Relaxed surfaces of MnAu3Sn4 (P63mc)

Miller indices refer to the conventional cell with roughly a = 4.6 Å, c = 20.6 Å. A slab's termination, or an adsorbate's site, needn't be the most stable one. Unless it was free, the lattice is the bulk crystal's, which may come from another functional.

A (0001) slab (12 Au, 4 Mn and 16 Sn atoms, net moment 0.3 μB), relaxed in RPBE with the first 26 atoms held:
32
Lattice="4.6622 0 0 -2.3311 4.0376 0 0 0 53.9806" pbc="T T F"
Sn 0 0 10.707
Au 0 2.692 11.646
Sn 2.331 1.346 13.085
Au 0 2.692 14.597
Sn 0 0 15.474
Sn 0 2.692 17.593
Au 0 0 18.39
Mn 2.331 1.346 19.344
Sn 0 0 21.167
Au 2.331 1.346 22.109
Sn 0 2.692 23.532
Au 2.331 1.346 25.06
Sn 0 0 25.925
Sn 2.331 1.346 28.055
Au 0 0 28.845
Mn 0 2.692 29.785
Sn 0 0 31.622
Au 0 2.692 32.561
Sn 2.331 1.346 34.001
Au 0 2.692 35.513
Sn 0 0 36.389
Sn 0 2.692 38.508
Au 0 0 39.305
Mn 2.331 1.346 40.259
Sn 0 0 42.082
Au 2.331 1.346 43.024
Sn 2.331 1.346 7.24
Au 0 0 7.948
Mn 0 2.692 8.804
Sn 0 2.692 44.662
Au 2.331 1.346 46.01
Sn 0 0 47.005

A (0001) slab with H added as an adsorbate (36 Au, 1 H, 12 Mn and 48 Sn atoms, net moment 0.7 μB), relaxed in RPBE with the first 87 atoms held:
97
Lattice="0 8.0751 0 -6.9933 4.0376 0 0 0 53.9806" pbc="T T F"
Sn 0 0 5.726
Sn -2.331 4.038 5.726
Sn -4.662 8.075 5.726
Au -2.331 1.346 6.72
Au -4.662 5.383 6.72
Au 0 5.383 6.72
Sn -4.662 2.692 8.068
Sn 0 2.692 8.068
Sn -2.331 6.729 8.068
Au -2.331 1.346 9.707
Au -4.662 5.383 9.707
Au 0 5.383 9.707
Sn 0 0 10.649
Sn -2.331 4.038 10.649
Sn -4.662 8.075 10.649
Mn -2.331 1.346 12.472
Mn -4.662 5.383 12.472
Mn 0 5.383 12.472
Au 0 0 13.426
Au -2.331 4.038 13.426
Au -4.662 8.075 13.426
Sn -4.662 2.692 14.222
Sn 0 2.692 14.222
Sn -2.331 6.729 14.222
Sn 0 0 16.341
Sn -2.331 4.038 16.341
Sn -4.662 8.075 16.341
Au -4.662 2.692 17.218
Au 0 2.692 17.218
Au -2.331 6.729 17.218
Sn -2.331 1.346 18.73
Sn -4.662 5.383 18.73
Sn 0 5.383 18.73
Au -4.662 2.692 20.169
Au 0 2.692 20.169
Au -2.331 6.729 20.169
Sn 0 0 21.108
Sn -2.331 4.038 21.108
Sn -4.662 8.075 21.108
Mn -4.662 2.692 22.946
Mn 0 2.692 22.946
Mn -2.331 6.729 22.946
Au 0 0 23.886
Au -2.331 4.038 23.886
Au -4.662 8.075 23.886
Sn -2.331 1.346 24.675
Sn -4.662 5.383 24.675
Sn 0 5.383 24.675
Sn 0 0 26.805
Sn -2.331 4.038 26.805
Sn -4.662 8.075 26.805
Au -2.331 1.346 27.671
Au -4.662 5.383 27.671
Au 0 5.383 27.671
Sn -4.662 2.692 29.199
Sn 0 2.692 29.199
Sn -2.331 6.729 29.199
Au -2.331 1.346 30.622
Au -4.662 5.383 30.622
Au 0 5.383 30.622
Sn 0 0 31.564
Sn -2.331 4.038 31.564
Sn -4.662 8.075 31.564
Mn -2.331 1.346 33.387
Mn -4.662 5.383 33.387
Mn 0 5.383 33.387
Au 0 0 34.341
Au -2.331 4.038 34.341
Au -4.662 8.075 34.341
Sn -4.662 2.692 35.137
Sn 0 2.692 35.137
Sn -2.331 6.729 35.137
Sn 0 0 37.256
Sn -2.331 4.038 37.256
Sn -4.662 8.075 37.256
Au -4.662 2.692 38.133
Au 0 2.692 38.133
Au -2.331 6.729 38.133
Sn -2.331 1.346 39.645
Sn -4.662 5.383 39.645
Sn 0 5.383 39.645
Au -4.662 2.692 41.084
Au 0 2.692 41.084
Au -2.331 6.729 41.084
Sn 0 0 42.024
Sn -2.331 4.038 42.024
Sn -4.662 8.075 42.024
Mn -4.645 2.682 43.946
Mn -0.017 2.682 43.946
Mn -2.331 6.749 43.946
Au -6.986 4.033 44.778
Au -2.331 4.046 44.778
Au -4.67 8.071 44.778
Sn -2.331 1.346 45.531
Sn -4.662 5.383 45.456
Sn 0 5.383 45.456
H -2.331 1.346 47.28

A (0001) slab with H added as an adsorbate (36 Au, 1 H, 12 Mn and 48 Sn atoms, net moment 0.4 μB), relaxed in RPBE with the first 87 atoms held:
97
Lattice="0 8.0751 0 -6.9933 4.0376 0 0 0 53.9806" pbc="T T F"
Sn -2.331 1.346 5.99
Sn -4.662 5.383 5.99
Sn 0 5.383 5.99
Au 0 0 6.698
Au -2.331 4.038 6.698
Au -4.662 8.075 6.698
Mn -4.662 2.692 7.554
Mn 0 2.692 7.554
Mn -2.331 6.729 7.554
Sn 0 0 9.457
Sn -2.331 4.038 9.457
Sn -4.662 8.075 9.457
Au -4.662 2.692 10.396
Au 0 2.692 10.396
Au -2.331 6.729 10.396
Sn -2.331 1.346 11.835
Sn -4.662 5.383 11.835
Sn 0 5.383 11.835
Au -4.662 2.692 13.347
Au 0 2.692 13.347
Au -2.331 6.729 13.347
Sn 0 0 14.224
Sn -2.331 4.038 14.224
Sn -4.662 8.075 14.224
Sn -4.662 2.692 16.343
Sn 0 2.692 16.343
Sn -2.331 6.729 16.343
Au 0 0 17.14
Au -2.331 4.038 17.14
Au -4.662 8.075 17.14
Mn -2.331 1.346 18.094
Mn -4.662 5.383 18.094
Mn 0 5.383 18.094
Sn 0 0 19.917
Sn -2.331 4.038 19.917
Sn -4.662 8.075 19.917
Au -2.331 1.346 20.859
Au -4.662 5.383 20.859
Au 0 5.383 20.859
Sn -4.662 2.692 22.282
Sn 0 2.692 22.282
Sn -2.331 6.729 22.282
Au -2.331 1.346 23.81
Au -4.662 5.383 23.81
Au 0 5.383 23.81
Sn 0 0 24.675
Sn -2.331 4.038 24.675
Sn -4.662 8.075 24.675
Sn -2.331 1.346 26.805
Sn -4.662 5.383 26.805
Sn 0 5.383 26.805
Au 0 0 27.595
Au -2.331 4.038 27.595
Au -4.662 8.075 27.595
Mn -4.662 2.692 28.535
Mn 0 2.692 28.535
Mn -2.331 6.729 28.535
Sn 0 0 30.372
Sn -2.331 4.038 30.372
Sn -4.662 8.075 30.372
Au -4.662 2.692 31.311
Au 0 2.692 31.311
Au -2.331 6.729 31.311
Sn -2.331 1.346 32.751
Sn -4.662 5.383 32.751
Sn 0 5.383 32.751
Au -4.662 2.692 34.263
Au 0 2.692 34.263
Au -2.331 6.729 34.263
Sn 0 0 35.139
Sn -2.331 4.038 35.139
Sn -4.662 8.075 35.139
Sn -4.662 2.692 37.258
Sn 0 2.692 37.258
Sn -2.331 6.729 37.258
Au 0 0 38.055
Au -2.331 4.038 38.055
Au -4.662 8.075 38.055
Mn -2.331 1.346 39.009
Mn -4.662 5.383 39.009
Mn 0 5.383 39.009
Sn 0 0 40.832
Sn -2.331 4.038 40.832
Sn -4.662 8.075 40.832
Au -2.331 1.346 41.774
Au -4.662 5.383 41.774
Au 0 5.383 41.774
Sn -4.598 2.687 43.371
Sn -2.351 6.718 43.361
Sn -6.965 6.787 43.371
Au -2.296 1.381 44.739
Au -4.622 5.407 44.745
Au -6.945 9.433 44.739
Sn -6.959 4.057 45.673
Sn -2.287 4.069 45.796
Sn -4.612 8.098 45.796
H -6.96 4.057 47.442

A (0001) slab (36 Au, 12 Mn and 48 Sn atoms, net moment 0.5 μB), relaxed in RPBE with the first 87 atoms held:
96
Lattice="0 8.0751 0 -6.9933 4.0376 0 0 0 53.9806" pbc="T T F"
Sn 0 0 5.726
Sn -2.331 4.038 5.726
Sn -4.662 8.075 5.726
Au -2.331 1.346 6.72
Au -4.662 5.383 6.72
Au 0 5.383 6.72
Sn -4.662 2.692 8.068
Sn 0 2.692 8.068
Sn -2.331 6.729 8.068
Au -2.331 1.346 9.707
Au -4.662 5.383 9.707
Au 0 5.383 9.707
Sn 0 0 10.649
Sn -2.331 4.038 10.649
Sn -4.662 8.075 10.649
Mn -2.331 1.346 12.472
Mn -4.662 5.383 12.472
Mn 0 5.383 12.472
Au 0 0 13.426
Au -2.331 4.038 13.426
Au -4.662 8.075 13.426
Sn -4.662 2.692 14.222
Sn 0 2.692 14.222
Sn -2.331 6.729 14.222
Sn 0 0 16.341
Sn -2.331 4.038 16.341
Sn -4.662 8.075 16.341
Au -4.662 2.692 17.218
Au 0 2.692 17.218
Au -2.331 6.729 17.218
Sn -2.331 1.346 18.73
Sn -4.662 5.383 18.73
Sn 0 5.383 18.73
Au -4.662 2.692 20.169
Au 0 2.692 20.169
Au -2.331 6.729 20.169
Sn 0 0 21.108
Sn -2.331 4.038 21.108
Sn -4.662 8.075 21.108
Mn -4.662 2.692 22.946
Mn 0 2.692 22.946
Mn -2.331 6.729 22.946
Au 0 0 23.886
Au -2.331 4.038 23.886
Au -4.662 8.075 23.886
Sn -2.331 1.346 24.675
Sn -4.662 5.383 24.675
Sn 0 5.383 24.675
Sn 0 0 26.805
Sn -2.331 4.038 26.805
Sn -4.662 8.075 26.805
Au -2.331 1.346 27.671
Au -4.662 5.383 27.671
Au 0 5.383 27.671
Sn -4.662 2.692 29.199
Sn 0 2.692 29.199
Sn -2.331 6.729 29.199
Au -2.331 1.346 30.622
Au -4.662 5.383 30.622
Au 0 5.383 30.622
Sn 0 0 31.564
Sn -2.331 4.038 31.564
Sn -4.662 8.075 31.564
Mn -2.331 1.346 33.387
Mn -4.662 5.383 33.387
Mn 0 5.383 33.387
Au 0 0 34.341
Au -2.331 4.038 34.341
Au -4.662 8.075 34.341
Sn -4.662 2.692 35.137
Sn 0 2.692 35.137
Sn -2.331 6.729 35.137
Sn 0 0 37.256
Sn -2.331 4.038 37.256
Sn -4.662 8.075 37.256
Au -4.662 2.692 38.133
Au 0 2.692 38.133
Au -2.331 6.729 38.133
Sn -2.331 1.346 39.645
Sn -4.662 5.383 39.645
Sn 0 5.383 39.645
Au -4.662 2.692 41.084
Au 0 2.692 41.084
Au -2.331 6.729 41.084
Sn 0 0 42.024
Sn -2.331 4.038 42.024
Sn -4.662 8.075 42.024
Mn -4.661 2.691 43.926
Mn -0.001 2.691 43.926
Mn -2.331 6.731 43.926
Au -0.006 0.003 44.788
Au -2.331 4.031 44.788
Au -4.656 8.078 44.788
Sn -2.331 1.346 45.493
Sn -4.662 5.383 45.48
Sn 0 5.383 45.48

A (0001) slab with CO added as an adsorbate (36 Au, 1 C, 12 Mn, 1 O and 48 Sn atoms, net moment 0.5 μB), relaxed in RPBE with the first 87 atoms held:
98
Lattice="0 8.0751 0 -6.9933 4.0376 0 0 0 53.9806" pbc="T T F"
Sn -2.331 1.346 5.99
Sn -4.662 5.383 5.99
Sn 0 5.383 5.99
Au 0 0 6.698
Au -2.331 4.038 6.698
Au -4.662 8.075 6.698
Mn -4.662 2.692 7.554
Mn 0 2.692 7.554
Mn -2.331 6.729 7.554
Sn 0 0 9.457
Sn -2.331 4.038 9.457
Sn -4.662 8.075 9.457
Au -4.662 2.692 10.396
Au 0 2.692 10.396
Au -2.331 6.729 10.396
Sn -2.331 1.346 11.835
Sn -4.662 5.383 11.835
Sn 0 5.383 11.835
Au -4.662 2.692 13.347
Au 0 2.692 13.347
Au -2.331 6.729 13.347
Sn 0 0 14.224
Sn -2.331 4.038 14.224
Sn -4.662 8.075 14.224
Sn -4.662 2.692 16.343
Sn 0 2.692 16.343
Sn -2.331 6.729 16.343
Au 0 0 17.14
Au -2.331 4.038 17.14
Au -4.662 8.075 17.14
Mn -2.331 1.346 18.094
Mn -4.662 5.383 18.094
Mn 0 5.383 18.094
Sn 0 0 19.917
Sn -2.331 4.038 19.917
Sn -4.662 8.075 19.917
Au -2.331 1.346 20.859
Au -4.662 5.383 20.859
Au 0 5.383 20.859
Sn -4.662 2.692 22.282
Sn 0 2.692 22.282
Sn -2.331 6.729 22.282
Au -2.331 1.346 23.81
Au -4.662 5.383 23.81
Au 0 5.383 23.81
Sn 0 0 24.675
Sn -2.331 4.038 24.675
Sn -4.662 8.075 24.675
Sn -2.331 1.346 26.805
Sn -4.662 5.383 26.805
Sn 0 5.383 26.805
Au 0 0 27.595
Au -2.331 4.038 27.595
Au -4.662 8.075 27.595
Mn -4.662 2.692 28.535
Mn 0 2.692 28.535
Mn -2.331 6.729 28.535
Sn 0 0 30.372
Sn -2.331 4.038 30.372
Sn -4.662 8.075 30.372
Au -4.662 2.692 31.311
Au 0 2.692 31.311
Au -2.331 6.729 31.311
Sn -2.331 1.346 32.751
Sn -4.662 5.383 32.751
Sn 0 5.383 32.751
Au -4.662 2.692 34.263
Au 0 2.692 34.263
Au -2.331 6.729 34.263
Sn 0 0 35.139
Sn -2.331 4.038 35.139
Sn -4.662 8.075 35.139
Sn -4.662 2.692 37.258
Sn 0 2.692 37.258
Sn -2.331 6.729 37.258
Au 0 0 38.055
Au -2.331 4.038 38.055
Au -4.662 8.075 38.055
Mn -2.331 1.346 39.009
Mn -4.662 5.383 39.009
Mn 0 5.383 39.009
Sn 0 0 40.832
Sn -2.331 4.038 40.832
Sn -4.662 8.075 40.832
Au -2.331 1.346 41.774
Au -4.662 5.383 41.774
Au 0 5.383 41.774
Sn -0.003 2.685 43.387
Sn -2.334 6.723 43.388
Sn -4.664 10.76 43.387
Au -4.662 5.376 44.746
Au -0.002 5.374 44.744
Au -2.334 9.413 44.747
Sn -2.331 4.032 45.759
Sn -4.664 8.067 45.76
Sn 0 8.065 45.753
C -1.629 7.578 49.794
O -1.65 8.551 50.387
